Relaxed structures from a DFT study of the reaction O-H* + SiMe3(NC4H8) → O-SiMe2(NC4H8)* + CH4 (first ligand exchange) on α-cristobalite SiO2(101) with 4.9 single silanols per nm²

They can include metastable forms and reference structures, such as a clean host or a free molecule. Learned potentials proposed many of the starting structures, and made any amorphous part.

A slab (C6H29NO64Si33), relaxed in r2SCAN+rVV10 with the first 40 atoms held:
133
Lattice="12.8567 0 0 -2.0524 12.6918 0 0 0 27.5" pbc="T T F"
H 7.08 2.814 6
H 3.353 5.987 6
H -0.375 9.16 6
H 8.755 12.333 6
H 1.73 0.184 6.474
H 10.859 3.357 6.474
H 7.132 6.53 6.474
H 3.405 9.703 6.474
O 5.86 1.102 7.332
O 2.133 4.275 7.332
O 11.262 7.448 7.332
O 7.535 10.621 7.332
Si 6.589 2.542 7.355
Si 2.862 5.715 7.355
Si -0.866 8.888 7.355
Si 8.264 12.061 7.355
Si 2.254 0.294 7.843
O 9.266 0.518 7.774
Si 11.383 3.467 7.843
O 5.539 3.691 7.774
Si 7.656 6.64 7.843
O 1.812 6.864 7.774
Si 3.929 9.813 7.843
O 10.942 10.037 7.774
O 0 2.816 7.898
O 9.129 5.989 7.898
O 5.402 9.162 7.898
O 1.675 12.335 7.898
Si 5.232 0.017 8.345
O 2.383 1.84 8.29
Si 1.505 3.19 8.345
O 11.512 5.013 8.29
Si 10.634 6.363 8.345
O 7.785 8.186 8.29
Si 6.907 9.536 8.345
O 4.058 11.358 8.29
O 7.806 2.577 8.414
O 4.078 5.75 8.414
O 0.351 8.923 8.414
O 9.48 12.096 8.414
Si 9.106 1.72 8.85
Si 10.775 11.238 8.85
O 10.408 2.677 8.863
Si 5.376 4.888 8.854
O 6.678 5.846 8.865
Si 1.652 8.069 8.861
O 2.957 9.018 8.863
O -0.775 12.189 8.865
O 5.287 0.657 9.82
O 1.529 3.826 9.828
O 10.659 7.005 9.824
O 6.907 10.162 9.832
O 8.929 1.15 10.35
O 5.181 4.286 10.342
O 10.53 10.67 10.341
O 1.468 7.551 10.384
Si 4.591 0.384 11.243
O 0.059 2.17 11.241
O 9.162 5.364 11.224
O 1.763 11.656 11.176
Si 0.863 3.576 11.271
Si 9.973 6.766 11.258
O 5.477 8.527 11.316
Si 6.258 9.947 11.291
O 3.553 1.589 11.537
O -0.136 4.798 11.611
O 8.97 7.983 11.594
O 5.257 11.168 11.621
Si 9.394 1.386 11.882
Si 5.638 4.493 11.883
Si 1.914 7.755 11.933
Si 11.047 10.867 11.861
O -0.337 10.242 12.012
O 7.122 3.912 12.143
O 10.855 0.763 12.16
O 9.522 2.956 12.24
O 5.726 6.061 12.236
O 3.38 7.139 12.195
O -1.682 12.431 12.251
O 5.726 0.415 12.396
Si 12.408 1.123 12.378
O 2.021 3.56 12.403
Si 8.664 4.317 12.363
O 11.126 6.759 12.394
Si 4.943 7.46 12.42
O 2.009 9.307 12.383
O 7.442 9.981 12.394
Si 1.176 10.7 12.359
Si 3.338 2.671 12.723
Si 8.746 9.099 12.748
O 8.32 0.64 12.829
O 4.602 3.678 12.83
Si -0.395 5.92 12.751
O 10.028 10.082 12.846
Si 5.027 12.294 12.762
O 0.853 6.942 12.853
O 1.267 11.543 13.732
O -0.202 1.797 13.845
O 8.892 5.003 13.827
O 5.185 8.039 13.916
H 3.165 0.891 14.039
O 3.035 1.855 14.103
H 0.713 1.763 14.159
H 9.803 4.974 14.152
O -0.737 5.192 14.17
H 6.1 8.218 14.169
O 8.399 8.365 14.162
O 4.854 11.574 14.186
H -0.376 4.31 14.308
H 8.707 7.459 14.275
H 1.904 11.277 14.505
H 3.207 9.063 14.881
H 0.802 8.938 15.005
H 5.258 1.286 15.441
Si 4.295 11.767 15.715
C 2.757 9.443 15.797
N 2.75 10.924 15.795
H 6.964 1.437 15.859
C 1.282 9.069 15.976
C 6.052 0.87 16.066
H -0.149 10.706 16.146
H 1.175 8.13 16.517
H 5.757 9.967 16.54
H 3.349 9.067 16.643
C 0.662 10.269 16.729
C 5.537 10.99 16.85
H 6.474 11.55 16.826
H 1.487 12.316 16.778
C 1.811 11.279 16.88
H 5.786 1.046 17.111
H 0.258 9.989 17.701
H 5.188 10.964 17.885
H 2.291 11.167 17.863

A slab (C6H29NO64Si33), relaxed in r2SCAN+rVV10 with the first 40 atoms held:
133
Lattice="12.8567 0 0 -2.0524 12.6918 0 0 0 27.5" pbc="T T F"
H 7.08 2.814 6
H 3.353 5.987 6
H -0.375 9.16 6
H 8.755 12.333 6
H 1.73 0.184 6.474
H 10.859 3.357 6.474
H 7.132 6.53 6.474
H 3.405 9.703 6.474
O 5.86 1.102 7.332
O 2.133 4.275 7.332
O 11.262 7.448 7.332
O 7.535 10.621 7.332
Si 6.589 2.542 7.355
Si 2.862 5.715 7.355
Si -0.866 8.888 7.355
Si 8.264 12.061 7.355
Si 2.254 0.294 7.843
O 9.266 0.518 7.774
Si 11.383 3.467 7.843
O 5.539 3.691 7.774
Si 7.656 6.64 7.843
O 1.812 6.864 7.774
Si 3.929 9.813 7.843
O 10.942 10.037 7.774
O 0 2.816 7.898
O 9.129 5.989 7.898
O 5.402 9.162 7.898
O 1.675 12.335 7.898
Si 5.232 0.017 8.345
O 2.383 1.84 8.29
Si 1.505 3.19 8.345
O 11.512 5.013 8.29
Si 10.634 6.363 8.345
O 7.785 8.186 8.29
Si 6.907 9.536 8.345
O 4.058 11.358 8.29
O 7.806 2.577 8.414
O 4.078 5.75 8.414
O 0.351 8.923 8.414
O 9.48 12.096 8.414
Si 10.777 11.239 8.847
Si 9.107 1.72 8.853
O 10.409 2.675 8.864
Si 5.376 4.893 8.859
O 6.682 5.844 8.864
Si 1.646 8.066 8.853
O 2.954 9.015 8.866
O -0.773 12.19 8.865
O 5.27 0.622 9.841
O 1.543 3.833 9.822
O 10.649 7.008 9.823
O 6.96 10.147 9.833
O 10.553 10.67 10.338
O 8.927 1.149 10.354
O 5.174 4.349 10.369
O 1.404 7.518 10.354
O 0.123 2.125 11.214
O 9.229 5.32 11.234
Si 4.636 0.359 11.297
Si 0.885 3.553 11.261
Si 9.998 6.748 11.273
O 5.48 8.495 11.261
Si 6.296 9.896 11.277
O 1.782 11.641 11.281
O 3.615 1.565 11.633
O -0.153 4.735 11.613
O 8.977 7.941 11.638
O 5.285 11.12 11.573
Si 9.415 1.349 11.885
Si 5.655 4.53 11.909
Si 1.915 7.658 11.882
Si 11.071 10.854 11.857
O 3.391 7.031 12.008
O -0.321 10.195 12.012
O 10.895 0.747 12.116
O 7.136 3.923 12.104
O 9.508 2.911 12.284
O -1.633 12.413 12.262
O 5.793 0.356 12.428
Si 12.445 1.102 12.358
O 2.05 3.564 12.384
Si 8.68 4.296 12.37
O 5.746 6.081 12.355
O 11.175 6.747 12.381
Si 4.906 7.46 12.375
O 2.033 9.206 12.358
O 7.437 9.89 12.42
Si 1.201 10.592 12.366
O 8.382 0.546 12.835
Si 3.365 2.701 12.759
Si -0.384 5.863 12.754
O 0.899 6.845 12.844
Si 8.788 9.071 12.793
O 10.034 10.1 12.831
Si 5.086 12.201 12.763
O 4.632 3.7 12.854
O -0.196 1.804 13.818
O 8.844 4.985 13.833
O 1.342 11.345 13.81
O 5.051 8.116 13.853
H 4.965 9.074 13.934
H 9.748 5.134 14.142
O 4.924 11.369 14.13
H 0.71 1.781 14.157
O 3.006 1.974 14.176
O -0.736 5.143 14.17
H 3.314 1.065 14.275
H -0.458 4.227 14.278
O 8.698 8.412 14.265
H 8.156 7.625 14.369
H 7.085 2.855 14.538
H 1.496 10.8 14.586
H 5.496 1.19 15.173
H 9.176 1.215 15.336
C 6.851 2.844 15.605
H 6.231 3.713 15.825
H 7.526 11.121 15.755
Si 5.113 11.621 15.777
C 6.178 1.523 15.962
H 6.586 9.662 16.02
N 7.299 0.584 16.139
H 8.898 3.482 16.078
H 3.328 9.933 16.103
C 8.57 1.324 16.246
C 6.652 10.722 16.276
H 2.708 11.586 16.312
C 8.14 2.779 16.42
C 3.553 10.921 16.514
H 5.593 1.621 16.887
H 9.167 0.963 17.088
H 6.833 10.8 17.35
H 7.927 2.985 17.473
H 3.631 10.822 17.598
